Relaxed point defects in LaBO3 (Pnma)

Each is one defect in a periodic cell, named by the atoms that it adds and removes. Nearby atoms may have rearranged, and its site needn't be the most stable one. Unless it was free, the lattice is the bulk crystal's, which may come from another functional.

O in place of one La atom (B16La15O49, charge +1), loosely relaxed in r2SCAN:
80
Lattice="0 -10.2318 0 5.8644 -5.1159 8.2663 -5.8644 -5.1159 8.2663" pbc="T T T"
O -0.772 -10.402 1.43
O -0.789 -7.506 1.407
O -0.451 -5.166 1.465
O -0.459 -2.503 1.45
B -0.525 -11.535 2.135
B -0.527 -6.383 2.119
La -1.369 -8.951 3.269
La -1.438 -3.842 3.397
O -0.517 -11.55 3.511
O -0.506 -6.398 3.496
O 0.571 -8.954 4.765
O 0.518 -3.872 4.793
La 1.467 -11.522 4.894
La 1.468 -6.393 4.878
O -2.35 -10.131 5.534
O -2.375 -7.753 5.549
O 3.345 -12.907 5.61
O 3.417 -10.129 5.584
O 3.413 -7.764 5.559
O -2.347 -5.013 5.601
O 3.426 -5.044 5.601
O -2.593 -12.874 5.788
B 0.496 -8.952 6.128
B -2.388 -8.945 6.215
B 0.405 -3.858 6.157
B 3.361 -14.09 6.294
B 3.412 -8.937 6.266
B -2.584 -3.883 6.273
O 0.373 -12.895 6.831
O 0.517 -10.131 6.835
O 0.53 -7.77 6.831
O 0.452 -5.032 6.87
O -4.837 -4.654 7.161
La 4.464 -11.504 7.591
La -1.423 -11.423 7.592
O -2.326 -8.955 7.593
O 3.519 -8.914 7.634
La -1.406 -6.506 7.617
La 4.42 -6.346 7.64
O 3.451 -14.11 7.657
O -2.698 -14.296 7.759
O -4.075 -14.178 8.174
O 2.335 -11.494 8.831
O -3.429 -11.317 8.919
La -4.444 -8.942 8.888
O 2.37 -6.455 8.894
La 1.399 -14.067 8.973
La 1.467 -8.956 8.97
O -3.384 -6.644 8.96
O -0.559 -12.706 9.666
O -0.482 -10.325 9.73
O -0.478 -7.62 9.734
O -0.513 -15.475 9.75
B 2.462 -11.516 10.19
B -3.406 -11.448 10.268
B -3.378 -6.484 10.306
B 2.454 -6.395 10.265
B -0.46 -16.666 10.438
B -0.489 -11.535 10.389
O 2.39 -15.413 10.91
O 2.385 -12.697 10.899
O 2.504 -10.33 10.9
O -3.385 -15.559 11.015
O -3.406 -12.592 11
O -3.415 -10.288 11.026
O 2.458 -7.562 11.002
O -3.407 -7.63 11.077
La -1.583 -14.059 11.623
La -1.452 -8.996 11.744
O -0.506 -16.705 11.805
O -0.554 -11.564 11.751
O 0.537 -14.017 12.983
La 1.584 -11.607 12.961
La 1.538 -16.436 13.073
O 0.463 -9.403 13.212
B 0.57 -19.054 14.418
B 0.454 -13.948 14.352
O 0.34 -17.788 14.724
O 0.491 -12.725 14.995
O 0.511 -15.108 15.087

O in place of one La atom (B16La15O49, charge -3), loosely relaxed in r2SCAN:
80
Lattice="0 -10.2318 0 5.8644 -5.1159 8.2663 -5.8644 -5.1159 8.2663" pbc="T T T"
O -0.867 -10.384 1.493
O -0.873 -7.513 1.481
O -0.455 -5.186 1.502
O -0.446 -2.477 1.493
B -0.57 -11.519 2.178
B -0.571 -6.383 2.174
La -1.476 -8.948 3.353
La -1.498 -3.831 3.476
O -0.554 -11.521 3.556
O -0.546 -6.398 3.551
La 1.508 -11.507 4.844
O 0.536 -8.952 4.774
La 1.513 -6.393 4.838
O 0.518 -3.84 4.787
O -2.417 -5.026 5.549
O -2.497 -12.868 5.618
O 3.379 -12.882 5.601
O -2.433 -10.135 5.564
O 3.429 -10.132 5.637
O -2.445 -7.757 5.581
O 3.429 -7.764 5.646
O 3.394 -5.013 5.589
B 0.46 -8.95 6.14
B 0.485 -3.84 6.155
B -2.563 -14.086 6.303
B 3.354 -14.066 6.292
B -2.442 -8.95 6.259
B 3.42 -8.95 6.337
O 0.525 -12.878 6.837
O 0.498 -10.131 6.842
O 0.482 -7.764 6.834
O 0.556 -5.03 6.839
O -3.259 -14.189 7.589
O -1.743 -14.074 7.633
La 4.478 -11.569 7.608
La -1.467 -11.505 7.577
O -2.326 -8.961 7.623
La -1.475 -6.379 7.587
La 4.481 -6.325 7.619
O 3.415 -14.073 7.655
O 3.495 -8.956 7.707
O 2.307 -11.528 8.87
O 2.314 -6.384 8.872
La 1.382 -14.07 8.982
O -3.349 -11.349 8.961
La -4.379 -8.96 9.02
La 1.439 -8.947 8.986
O -3.341 -6.609 8.98
O -0.495 -10.305 9.748
O -0.491 -7.597 9.745
O -0.512 -15.455 9.764
O -0.51 -12.678 9.763
B 2.428 -11.529 10.232
B 2.43 -6.373 10.235
B -3.388 -11.469 10.317
B -3.389 -6.463 10.333
B -0.492 -16.644 10.445
B -0.49 -11.491 10.448
O 2.337 -15.431 10.948
O 2.489 -10.331 10.91
O 2.487 -7.565 10.923
O 2.337 -12.698 10.953
O -3.48 -10.27 11.03
O -3.375 -15.55 11.068
O -3.379 -12.602 11.07
O -3.498 -7.65 11.061
La -1.623 -14.072 11.663
La -1.524 -8.952 11.733
O -0.591 -16.668 11.809
O -0.585 -11.469 11.812
O 0.666 -8.955 12.848
O 0.484 -14.065 13.035
La 1.476 -16.628 13.108
La 1.487 -11.498 13.1
B 0.4 -8.947 14.218
B 0.475 -14.062 14.404
O 0.273 -17.959 14.81
O 0.292 -10.164 14.821
O 0.537 -15.247 15.106
O 0.535 -12.874 15.1

O in place of one La atom (B16La15O49, charge -2, atomic moments summing to 0.9 μB), loosely relaxed in r2SCAN:
80
Lattice="0 -10.2318 0 5.8644 -5.1159 8.2663 -5.8644 -5.1159 8.2663" pbc="T T T"
O -0.855 -10.395 1.485
O -0.852 -7.509 1.488
O -0.454 -5.178 1.503
O -0.454 -2.497 1.506
B -0.567 -11.527 2.177
B -0.567 -6.376 2.179
La -1.45 -8.958 3.335
La -1.453 -3.845 3.452
O -0.553 -11.53 3.556
O -0.553 -6.378 3.558
La 1.521 -11.511 4.819
O 0.556 -8.953 4.761
La 1.524 -6.402 4.819
O 0.528 -3.837 4.793
O 3.386 -12.888 5.588
O -2.423 -10.148 5.555
O 3.441 -10.141 5.623
O -2.42 -7.766 5.556
O 3.445 -7.77 5.623
O 3.382 -5.021 5.591
O -2.486 -12.868 5.737
O -2.487 -5.037 5.736
B 0.513 -8.952 6.125
B -2.423 -8.957 6.231
B 0.431 -3.836 6.16
B -2.64 -14.069 6.347
B 3.35 -14.069 6.285
B 3.435 -8.955 6.316
O 0.549 -10.133 6.829
O 0.547 -7.771 6.828
O 0.445 -12.883 6.853
O 0.447 -5.021 6.851
O 3.399 -14.068 7.65
La 4.478 -11.575 7.607
La -1.404 -11.4 7.591
O -2.28 -8.954 7.602
La -1.404 -6.498 7.589
La 4.476 -6.334 7.613
O -3.51 -14.071 7.669
O 3.52 -8.953 7.687
O -2.14 -14.069 7.909
O 2.327 -11.504 8.881
O -3.336 -11.354 8.928
O -3.334 -6.554 8.927
O 2.324 -6.406 8.882
La 1.404 -14.071 8.994
La 1.492 -8.959 8.994
La -4.389 -8.949 9.01
O -0.505 -15.463 9.732
O -0.504 -12.677 9.731
O -0.468 -10.302 9.738
O -0.465 -7.606 9.739
B 2.45 -11.526 10.244
B 2.449 -6.377 10.245
B -3.382 -11.469 10.287
B -3.381 -6.441 10.287
B -0.477 -16.643 10.43
B -0.478 -11.497 10.429
O 2.522 -10.339 10.945
O 2.519 -7.564 10.946
O -3.378 -15.541 11.041
O 2.346 -15.434 10.953
O 2.347 -12.702 10.95
O -3.383 -12.601 11.041
O -3.477 -10.269 11.001
O -3.477 -7.639 11.003
La -1.62 -14.067 11.648
La -1.523 -8.954 11.712
O -0.575 -16.653 11.793
O -0.577 -11.484 11.792
O 0.664 -8.95 12.832
O 0.5 -14.068 13.03
La 1.474 -16.603 13.106
La 1.48 -11.53 13.097
B 0.394 -8.952 14.194
B 0.48 -14.072 14.4
O 0.298 -17.971 14.809
O 0.296 -10.168 14.804
O 0.541 -15.259 15.098
O 0.541 -12.884 15.095

La in place of one O atom (B16La17O47, charge -1), relaxed in r2SCAN:
80
Lattice="0 -10.2318 0 5.8644 -5.1159 8.2663 -5.8644 -5.1159 8.2663" pbc="T T T"
O -0.435 -10.297 1.347
O -0.342 -7.556 1.383
O -0.389 -2.47 1.524
O -0.491 -5.21 1.618
B 0.101 -11.442 2.164
B -0.363 -6.446 2.202
La 0.673 -9.018 3.31
La -1.488 -3.662 3.341
O -0.514 -11.34 3.546
La -2.044 -9.09 3.484
O -0.313 -6.648 3.562
O 0.545 -3.845 4.739
La 1.63 -11.589 4.95
La 1.654 -6.374 5.066
O -2.432 -12.869 5.518
O -2.421 -5.026 5.495
O -2.578 -7.78 5.617
O 3.646 -7.762 5.646
O 3.524 -12.883 5.665
O -2.609 -10.165 5.669
O 3.629 -10.167 5.658
O 3.516 -5.013 5.68
B 0.601 -8.965 5.985
B 0.463 -3.847 6.096
B -2.39 -3.843 6.177
B -2.527 -8.953 6.328
B 3.501 -8.957 6.316
B 3.483 -14.064 6.376
O 0.512 -12.891 6.795
O 0.51 -10.147 6.772
O 0.477 -7.784 6.77
O 0.505 -5.021 6.814
O -2.23 -14.079 7.544
La -1.412 -11.464 7.516
La -1.491 -6.437 7.579
O 3.498 -14.042 7.739
La 4.475 -11.475 7.659
O 3.489 -8.958 7.701
O -2.335 -8.938 7.681
La 4.529 -6.419 7.755
La -4.315 -14.144 8.672
O 2.335 -11.497 8.845
O 2.303 -6.389 8.832
La 1.336 -14.065 8.896
O -3.42 -11.552 8.885
La 1.375 -8.961 8.883
O -3.514 -6.349 8.885
La -4.386 -8.892 9.057
O -0.543 -15.444 9.675
O -0.534 -12.688 9.676
O -0.524 -10.319 9.695
O -0.524 -7.581 9.7
B 2.387 -11.467 10.211
B 2.302 -6.424 10.193
B -3.88 -16.566 10.341
B -3.363 -11.51 10.251
B -0.53 -16.618 10.382
B -0.499 -11.51 10.385
O 2.084 -15.493 10.914
O 2.238 -12.652 10.915
O -3.398 -10.324 10.934
O 2.46 -10.295 10.903
O 2.376 -7.593 10.892
O -3.245 -15.375 10.989
O -3.358 -12.676 10.988
O -3.39 -7.579 10.996
La -1.552 -8.896 11.649
La -1.415 -14.093 11.729
O -0.577 -16.62 11.754
O -0.552 -11.52 11.751
O 0.538 -8.931 12.936
La 1.39 -16.669 13.122
O 0.64 -14.101 13.069
La 1.455 -11.48 13.085
B 0.449 -8.956 14.29
B 0.527 -14.077 14.442
O 0.486 -18.017 15.017
O 0.509 -10.143 14.98
O 0.518 -15.259 15.15
O 0.547 -12.886 15.12

B in place of one O atom (B17La16O47, charge +4, atomic moments summing to 0.5 μB), loosely relaxed in r2SCAN:
80
Lattice="0 -10.2318 0 5.8644 -5.1159 8.2663 -5.8644 -5.1159 8.2663" pbc="T T T"
O -0.516 -10.3 1.44
O -0.523 -7.545 1.486
O -0.51 -5.176 1.45
O -0.512 -2.441 1.465
B -0.474 -11.477 2.152
B -0.448 -6.35 2.168
O -0.532 -11.459 3.52
La -1.426 -8.946 3.456
O -0.438 -6.32 3.546
La -1.398 -3.836 3.467
La 1.556 -11.449 4.731
O 0.597 -9.033 4.869
La 1.584 -6.342 4.855
O 0.474 -3.465 5.047
O -2.531 -12.879 5.493
O 3.493 -10.134 5.532
O -2.537 -10.045 5.494
O 3.456 -7.757 5.611
O -2.414 -7.676 5.561
O -2.432 -5.015 5.565
O 3.453 -5.017 5.61
O 3.391 -12.875 5.681
B -2.517 -14.05 6.228
B -2.509 -8.864 6.226
B 0.555 -8.833 6.176
B 3.423 -14.08 6.348
B 3.434 -8.969 6.267
B 0.451 -13.798 6.385
O 0.53 -7.706 6.887
O 0.511 -4.742 7.038
O 0.448 -12.487 7.123
La -1.975 -11.43 7.324
La 4.562 -6.417 7.54
O -2.442 -13.978 7.598
La 4.523 -11.5 7.561
O 3.493 -9.042 7.638
O -2.432 -8.939 7.595
La -1.492 -6.316 7.558
O 3.559 -14.13 7.704
B 0.68 -11.968 8.45
O 2.076 -11.767 8.773
O -0.12 -10.737 8.922
O -3.495 -6.375 8.863
La -4.487 -14.054 8.981
O -3.576 -11.453 8.957
La -4.475 -8.899 8.958
La 1.546 -8.829 9
O 2.53 -6.536 8.968
La 1.686 -14.491 9.142
O -0.053 -12.796 9.562
O -0.509 -15.552 9.719
O -0.509 -7.714 9.771
B -0.344 -11.539 10.111
B 2.415 -11.646 10.203
B -3.445 -6.366 10.227
B -3.448 -11.461 10.331
B 2.61 -6.558 10.351
B -0.538 -6.499 10.424
O 2.481 -10.418 10.74
O -3.47 -15.405 10.919
O 2.499 -12.794 10.896
O -3.504 -7.54 10.947
O 2.571 -15.606 11.04
O -3.401 -12.654 11.002
O -3.492 -10.269 11.013
O 2.468 -7.739 11.003
O -0.6 -11.223 11.35
La -1.553 -14.132 11.701
O -0.69 -16.673 11.793
La -1.602 -8.87 11.811
O 0.509 -14.01 12.931
La 1.382 -16.649 13.009
O 0.528 -8.966 12.99
La 1.516 -11.478 13.056
B 0.497 -14.053 14.307
B 0.497 -8.958 14.361
O 0.532 -15.254 14.989
O 0.567 -12.875 15.017
O 0.519 -17.993 15.054
O 0.574 -10.142 15.055
